Relaxed surfaces of Y4Ir3 (I-43d)

Miller indices refer to the conventional cell with roughly a = 8.5 Å. A slab's termination, or an adsorbate's site, needn't be the most stable one. Unless it was free, the lattice is the bulk crystal's, which may come from another functional.

A (211) slab (18 Ir and 24 Y atoms), relaxed in r2SCAN with the first 18 atoms held:
42
Lattice="7.4146 0 0 0 12.108 0 0 0 25.3908" pbc="T T F"
Y 3.388 0 10.75
Y 7.096 6.054 10.75
Y 4.624 8.3 11.145
Y 0.917 9.862 11.145
Y 2.192 3.027 11.596
Y 5.899 3.027 11.596
Ir 0.618 0.757 12.033
Ir 4.325 5.297 12.033
Y 2.153 6.835 12.893
Ir 6.797 8.324 12.907
Ir 3.089 9.838 12.907
Y 5.86 11.327 12.893
Ir 4.325 1.513 13.344
Ir 0.618 4.54 13.344
Y 2.153 0 14.245
Y 5.86 6.054 14.245
Y 7.096 2.246 14.641
Y 3.388 3.808 14.641
Y 2.356 1.687 7.902
Y 6.064 4.367 7.902
Y 7.304 8.63 8.194
Y 3.597 9.532 8.194
Ir 5.199 6.939 8.731
Ir 1.492 11.223 8.731
Y 6.735 0.774 9.327
Y 3.028 5.28 9.327
Ir 4.282 2.59 9.424
Ir 0.575 3.464 9.424
Ir 2.008 7.758 9.798
Ir 5.715 10.404 9.798
Y 0.957 9.027 15.326
Y 4.664 9.134 15.326
Ir 2.943 6.717 15.517
Ir 6.65 11.445 15.517
Ir 1.919 2.3 16.355
Ir 5.626 3.754 16.355
Y 4.474 0.952 16.455
Y 0.767 5.102 16.455
Ir 6.531 7.347 16.615
Ir 2.824 10.815 16.615
Y 0.803 0.176 17.481
Y 4.511 5.878 17.481

A (211) slab (36 Ir and 48 Y atoms), relaxed in r2SCAN with the first 32 atoms held:
84
Lattice="7.4146 0 0 0 24.2159 0 0 0 25.7858" pbc="T T F"
Y 4.624 8.3 11.145
Y 0.917 9.862 11.145
Y 4.624 20.408 11.145
Y 0.917 21.97 11.145
Y 2.192 3.027 11.596
Y 5.899 3.027 11.596
Y 2.192 15.135 11.596
Y 5.899 15.135 11.596
Ir 0.618 0.757 12.033
Ir 4.325 5.297 12.033
Ir 0.618 12.865 12.033
Ir 4.325 17.405 12.033
Y 2.153 6.835 12.893
Ir 6.797 8.324 12.907
Ir 3.089 9.838 12.907
Y 5.86 11.327 12.893
Y 2.153 18.943 12.893
Ir 6.797 20.432 12.907
Ir 3.089 21.946 12.907
Y 5.86 23.435 12.893
Ir 4.325 1.513 13.344
Ir 0.618 4.54 13.344
Ir 4.325 13.621 13.344
Ir 0.618 16.648 13.344
Y 2.153 0 14.245
Y 5.86 6.054 14.245
Y 2.153 12.108 14.245
Y 5.86 18.162 14.245
Y 7.096 2.246 14.641
Y 3.388 3.808 14.641
Y 7.096 14.354 14.641
Y 3.388 15.916 14.641
Y 2.352 1.696 7.881
Y 6.041 4.336 7.89
Y 7.348 20.876 8.142
Y 7.302 8.558 8.184
Y 3.626 9.387 8.153
Y 3.605 21.703 8.168
Ir 5.186 6.886 8.75
Ir 1.391 10.866 8.696
Ir 5.107 19.406 8.691
Ir 1.482 23.366 8.736
Y 6.731 0.794 9.326
Y 2.995 5.26 9.281
Y 6.985 12.962 9.348
Ir 4.27 2.586 9.429
Ir 0.582 3.472 9.41
Y 3.317 17.307 9.37
Ir 4.257 14.496 9.574
Ir 0.517 15.763 9.602
Ir 5.748 10.435 9.715
Ir 2.049 19.841 9.696
Ir 2.019 7.709 9.849
Ir 5.733 22.543 9.819
Y 3.407 12.095 10.479
Y 7.106 18.194 10.49
Y 7.133 6.064 10.696
Y 3.421 24.176 10.697
Y 4.456 8.913 15.071
Y 0.768 9.246 15.073
Y 0.954 21.094 15.328
Y 4.673 21.296 15.341
Ir 3.04 18.853 15.496
Ir 6.723 23.538 15.513
Ir 2.589 6.817 15.814
Ir 6.342 11.347 15.79
Ir 1.966 2.21 16.314
Ir 5.587 3.794 16.336
Ir 1.884 14.37 16.335
Ir 5.678 15.967 16.311
Y 4.516 0.872 16.424
Y 0.824 17.294 16.368
Y 0.725 4.873 16.636
Y 4.44 13.275 16.575
Ir 6.475 19.433 16.61
Ir 2.767 22.937 16.614
Ir 6.856 7.542 16.808
Ir 3.147 10.616 16.812
Y 0.774 0.198 17.546
Y 4.639 6.013 17.483
Y 0.944 12.154 17.487
Y 4.474 17.971 17.548
Y 1.929 8.39 17.983
Y 5.642 9.771 17.97

A (100) slab (18 Ir and 24 Y atoms), relaxed in r2SCAN with the first 18 atoms held:
42
Lattice="8.5616 0 0 0 8.5616 0 0 0 27.5902" pbc="T T F"
Y 6.973 1.588 11.379
Y 1.588 2.693 11.379
Ir 1.07 0 11.931
Ir 7.491 4.281 11.931
Y 1.588 5.869 12.483
Y 6.973 6.973 12.483
Ir 4.281 6.421 13.001
Y 3.729 0.552 13.519
Y 4.833 3.729 13.519
Ir 6.421 1.07 14.071
Ir 2.14 3.211 14.071
Y 0.552 0.552 14.623
Y 8.009 3.729 14.623
Ir 0 6.421 15.141
Y 2.693 5.869 15.659
Y 5.869 6.973 15.659
Ir 3.211 0 16.212
Ir 5.351 4.281 16.212
Y 5.508 0.613 7.99
Y 3.054 3.668 7.99
Ir 0 2.14 8.783
Ir 2.599 1.362 8.919
Ir 5.963 2.919 8.919
Y 8.088 4.775 9.231
Y 0.474 8.067 9.231
Ir 2.166 5.558 9.755
Ir 6.395 7.285 9.755
Y 4.9 4.927 10.508
Y 3.662 7.916 10.508
Ir 4.281 2.14 10.818
Y 5.953 1.627 16.745
Y 2.609 2.654 16.745
Y 8.006 4.855 17.768
Y 0.555 7.987 17.768
Ir 0 2.14 18.004
Ir 2.127 5.442 18.432
Ir 6.435 7.4 18.432
Y 4.773 4.801 18.817
Y 3.788 8.042 18.817
Ir 4.281 2.14 19.094
Y 6.77 1.214 19.93
Y 1.792 3.066 19.93

A (110) slab (24 Ir and 32 Y atoms), relaxed in r2SCAN with the first 18 atoms held:
56
Lattice="7.4146 0 0 -2.4715 13.9811 0 0 0 27.408" pbc="T T F"
Y -0.279 1.748 12.19
Y 3.428 1.748 12.19
Y -1.515 8.738 12.19
Y 2.192 8.738 12.19
Ir 5.561 3.932 12.947
Ir 0.618 10.923 12.947
Y 3.388 5.694 12.971
Y -1.555 12.684 12.971
Ir 5.561 0 13.704
Ir 0.618 6.991 13.704
Y 0.917 3.946 14.437
Y 3.388 10.937 14.437
Ir 1.854 1.311 14.461
Ir 4.325 8.301 14.461
Y 4.624 2.594 15.217
Y 5.86 6.089 15.217
Y -0.319 9.584 15.217
Y 0.917 13.079 15.217
Ir 2.867 3.473 7.783
Y 3.557 0.837 8.368
Ir -0.52 4.998 8.63
Y 5.921 7.429 8.625
Ir 1.973 12.207 8.808
Y 2.054 5.893 8.955
Y 2.995 9.672 9.065
Y 0.792 2.629 9.25
Y 4.601 13.071 9.165
Y 4.615 3.949 9.853
Ir 0.707 8.216 9.992
Y -0.205 10.922 9.991
Ir 5.556 1.211 10.092
Ir 4.018 7.238 10.522
Ir -0.517 13.893 10.476
Ir 4.481 10.908 11.11
Y -0.294 5.654 11.413
Ir 1.864 3.913 11.507
Y 2.243 12.657 11.491
Y 2.156 7.272 15.932
Y 7.103 0.353 15.961
Ir 3.067 4.641 16.32
Ir -1.901 11.652 16.28
Ir -0.618 3.65 16.869
Ir 1.753 10.793 16.854
Ir 4.394 0.283 17.37
Ir -0.509 7.374 17.373
Y 4.568 9.093 17.365
Y 2.1 2.106 17.527
Y 4.847 5.563 18.34
Y -0.214 12.599 18.303
Y 1.135 5.233 18.439
Y 3.533 12.251 18.383
Ir 0.22 0.392 18.703
Ir 2.845 7.413 18.664
Y 0.873 9.142 18.797
Y 5.504 2.222 18.852
Ir 3.238 3.731 19.394

A (310) slab (24 Ir and 32 Y atoms), relaxed in r2SCAN with the first 24 atoms held:
56
Lattice="8.5616 0 0 -4.2808 13.5371 0 0 0 25.442" pbc="T T F"
Y 3.729 3.057 10.717
Ir 1.07 4.738 10.696
Y 3.729 6.419 10.674
Y -2.693 9.825 10.717
Y 1.588 13.188 10.674
Ir 6.421 2.369 11.034
Y 0.552 7.467 11.023
Ir 4.281 12.522 11.034
Y -1.588 12.839 11.722
Ir 3.211 8.799 12.05
Y 6.973 4.76 12.377
Ir 2.14 1.692 13.065
Ir 4.281 5.076 13.065
Y 0.552 10.131 13.076
Y 8.009 1.004 13.382
Y 1.588 4.41 13.425
Y 5.869 7.773 13.382
Y 3.729 11.179 13.425
Ir 1.07 12.86 13.403
Y 4.833 2.052 13.731
Ir 0 7.107 13.742
Ir -2.14 10.491 13.742
Y 2.693 7.424 14.429
Ir -1.07 3.384 14.757
Y 4.53 7.522 7.618
Ir 0.336 2.299 7.831
Y 2.316 4.295 7.94
Ir 1.806 12.509 8.035
Y 5.725 1.835 8.139
Y -0.595 8.719 8.12
Ir -3.047 10.225 8.08
Y -0.852 12.28 8.197
Y 4.417 12.978 8.22
Ir 1.944 7.216 8.636
Ir 4.864 4.766 8.681
Ir 2.708 1.324 8.758
Y -0.955 4.765 8.813
Y 2.68 10.007 9.438
Ir -2.181 7.12 9.742
Ir 0.011 10.605 10.252
Y 0.514 1.979 10.483
Y -1.61 12.894 14.934
Y 4.681 4.788 15.756
Ir 2.369 9.649 15.898
Ir 4.21 13.392 15.868
Y 1.653 2.396 16.077
Y -0.632 5.821 16.054
Ir 5.394 7.628 16.145
Y 1.538 12.251 16.141
Ir 2.055 5.282 16.203
Y -0.482 9.385 16.224
Ir 4.242 1.192 16.387
Y 4.989 10.6 16.561
Y 6.735 1.894 16.836
Ir -1.055 11.805 17.271
Y 3.124 7.507 17.63

A (111) slab (30 Ir and 40 Y atoms), relaxed in r2SCAN with the first 28 atoms held:
70
Lattice="12.108 0 0 6.054 10.4858 0 0 0 28.9329" pbc="T T F"
Ir 11.351 4.806 12.294
Ir 14.378 7.427 12.294
Ir 10.594 8.738 12.294
Y 0 0 12.633
Y 3.808 1.297 12.593
Y 9.081 2.649 12.593
Y 5.273 6.54 12.593
Ir 6.811 1.311 13.53
Ir 3.784 3.932 13.53
Ir 7.567 5.243 13.53
Y 12.889 3.044 13.829
Y 8.3 8.287 13.829
Y 15.135 9.64 13.829
Y 12.108 6.991 13.868
Ir 2.27 0.437 14.766
Ir 10.594 1.748 14.766
Ir 5.297 8.301 14.766
Y 6.054 3.495 15.104
Y 9.862 4.792 15.065
Y 15.135 6.145 15.065
Y 11.327 10.035 15.065
Ir 12.865 4.806 16.001
Ir 9.838 7.427 16.001
Ir 13.621 8.738 16.001
Y 0 0 16.34
Y 8.3 1.297 16.3
Y 3.027 2.649 16.3
Y 6.835 6.54 16.3
Y 10.451 5.159 7.933
Y 14.522 6.472 7.933
Y 11.35 9.341 7.933
Y 7.88 1.46 8.817
Y 3.378 2.931 8.817
Y 6.903 6.095 8.817
Ir 12.989 4.564 8.983
Ir 9.566 7.441 8.983
Ir 13.769 8.967 8.983
Ir 5.145 1.064 9.755
Ir 8.614 3.924 9.755
Ir 4.403 5.498 9.755
Y 11.333 2.654 10.183
Y 16.251 8.488 10.183
Y 8.739 9.83 10.183
Y 12.108 6.991 10.303
Ir 9.563 0.505 11.004
Ir 1.71 1.952 11.004
Ir 6.889 8.029 11.004
Y 6.054 3.495 11.179
Y 14.378 4.815 11.442
Y 9.089 6.113 11.442
Y 12.858 10.044 11.442
Ir 5.511 1.299 17.19
Ir 8.228 4.123 17.19
Ir 4.423 5.064 17.19
Y 12.108 6.991 17.531
Y 11.044 2.974 17.725
Y 16.119 8.077 17.725
Y 9.162 9.921 17.725
Ir 9.899 0.312 18.321
Ir 1.374 1.757 18.321
Ir 6.889 8.417 18.321
Y 6.054 3.495 18.622
Y 14.147 4.69 18.822
Y 9.097 6.375 18.822
Y 13.081 9.906 18.822
Ir 11.441 4.999 19.506
Ir 14.166 7.409 19.506
Ir 10.716 8.564 19.506
Y 0 0 19.802
Y 12.108 6.991 21.061

A (321) slab (30 Ir and 40 Y atoms), relaxed in r2SCAN with the first 29 atoms held:
70
Lattice="7.4146 0 0 -2.4715 18.4952 0 0 0 27.9216" pbc="T T F"
Ir 0.618 13.706 11.663
Y 4.624 5.924 11.931
Y 3.388 15.171 11.931
Ir 4.325 2.807 12.236
Y 0.917 7.457 12.226
Y 3.388 9.738 12.263
Ir 1.854 17.339 12.808
Ir 0.618 1.816 13.38
Y 2.153 4.155 13.37
Y -0.319 15.683 13.407
Ir -0.618 5.615 13.666
Ir 0.618 10.238 13.666
Y -1.515 12.55 13.666
Y 2.192 12.55 13.666
Ir 3.089 7.101 13.952
Y 5.86 8.566 14.219
Y 4.624 17.814 14.219
Y 3.388 0.852 14.515
Ir 4.325 14.697 14.524
Y 5.86 3.132 14.551
Ir 4.325 10.734 15.096
Y 2.153 9.077 15.695
Ir 0.618 13.706 15.668
Y 2.153 16.045 15.659
Ir 3.089 3.633 15.954
Y 0.956 5.945 15.954
Y 4.664 5.945 15.954
Ir -0.618 17.504 15.954
Ir 5.561 0.495 16.24
Y 6.07 2.634 8.154
Y 4.323 17.442 8.717
Y -0.087 6.841 9.081
Ir 4.439 0.581 9.16
Ir 3.257 14.926 9.213
Ir 5.17 5.071 9.316
Y 3.622 7.729 9.25
Ir 0.542 1.546 9.572
Y 3.026 3.247 9.634
Y 2.243 12.299 9.818
Y -1.592 14.087 9.957
Y 1.048 16.405 9.965
Ir 1.501 9.215 10.085
Ir 2.051 5.664 10.474
Ir 5.724 8.22 11.011
Ir -1.718 16.728 11.012
Y -0.269 3.893 11.077
Y -0.583 10.698 11.109
Y 5.929 0.703 11.418
Y 2.258 0.582 11.487
Ir 4.313 12.321 11.482
Y -0.35 11.083 16.441
Y 0.878 1.878 16.499
Ir -0.901 8.173 16.835
Y 3.367 12.813 16.775
Y -1.519 14.972 16.77
Ir 6.768 4.165 17.189
Ir 2.83 7.055 17.801
Y 4.665 2.488 17.898
Y 4.414 9.586 18.109
Ir 1.917 10.847 18.083
Ir 2.792 15.462 18.259
Y 4.683 17.635 18.28
Y 0.896 17.769 18.266
Ir 5.583 12.353 18.397
Y 1.764 4.351 18.642
Y 0.837 8.452 18.821
Y 0.706 13.535 18.819
Ir 2.157 1.668 18.93
Ir -0.827 15.835 19.341
Y 4.506 14.277 19.908

A (332) slab (36 Ir and 48 Y atoms), relaxed in r2SCAN with the first 32 atoms held:
84
Lattice="12.108 0 0 0 14.1978 0 0 0 27.4293" pbc="T T F"
Y 9.081 1.478 11.978
Y 3.027 8.577 11.978
Y 2.246 0.146 12.213
Y 9.862 7.245 12.213
Ir 10.594 4.195 12.449
Ir 1.513 11.294 12.449
Y 6.054 5.975 12.478
Y 6.054 13.074 12.478
Ir 2.27 2.904 12.677
Ir 9.838 10.003 12.677
Ir 11.351 0.323 13.133
Y 5.273 2.082 13.126
Ir 0.757 7.422 13.133
Y 6.835 9.181 13.126
Y 3.027 5.35 13.803
Y 9.081 12.449 13.803
Y 8.3 4.018 14.039
Y 3.808 11.117 14.039
Ir 7.567 0.968 14.274
Y 0 2.748 14.303
Ir 4.54 8.067 14.274
Y 0 9.847 14.303
Ir 8.324 6.776 14.502
Ir 3.784 13.875 14.502
Ir 5.297 4.195 14.959
Y 11.327 5.954 14.951
Ir 6.811 11.294 14.959
Y 0.781 13.053 14.951
Y 3.027 2.123 15.629
Y 9.081 9.222 15.629
Y 9.862 0.791 15.864
Y 2.246 7.89 15.864
Y 11.341 3.964 7.997
Y 0.767 11.063 7.997
Y 2.505 1.131 8.512
Y 9.603 8.23 8.512
Y 1.772 6.777 8.565
Y 10.336 13.876 8.565
Ir 1.626 3.8 9.119
Ir 10.482 10.899 9.119
Ir 9.561 2.255 9.301
Ir 2.547 9.354 9.301
Y 6.853 1.006 9.488
Y 5.255 8.105 9.488
Ir 11.24 6.433 9.562
Ir 0.868 13.532 9.562
Y 8.775 4.84 10.177
Y 3.333 11.939 10.177
Y 4.105 3.579 10.41
Y 8.003 10.678 10.41
Ir 4.413 0.615 10.58
Ir 7.695 7.714 10.58
Y 12.069 2.032 10.679
Ir 3.551 6.222 10.734
Y 0.039 9.131 10.679
Ir 8.557 13.321 10.734
Ir 6.856 3.313 11.316
Ir 5.252 10.412 11.316
Y 0.797 5.236 11.428
Y 11.311 12.335 11.428
Ir 1.66 4.818 16.125
Y 6.051 6.688 16.118
Ir 10.448 11.917 16.125
Y 6.057 13.787 16.118
Ir 9.906 3.751 16.28
Ir 2.202 10.85 16.28
Ir 0.629 1.001 16.618
Ir 11.479 8.1 16.618
Y 7.076 2.785 16.977
Y 5.032 9.884 16.977
Y 9.089 6.261 17.535
Y 3.019 13.36 17.535
Y 0.057 3.368 17.7
Y 12.051 10.467 17.7
Ir 4.552 1.725 17.796
Y 4.002 4.616 17.768
Ir 7.556 8.824 17.796
Y 8.106 11.715 17.768
Ir 8.13 0.308 17.963
Ir 3.978 7.406 17.963
Ir 6.724 5.153 18.414
Ir 5.384 12.252 18.414
Y 6.017 0.372 19.507
Y 6.091 7.471 19.507
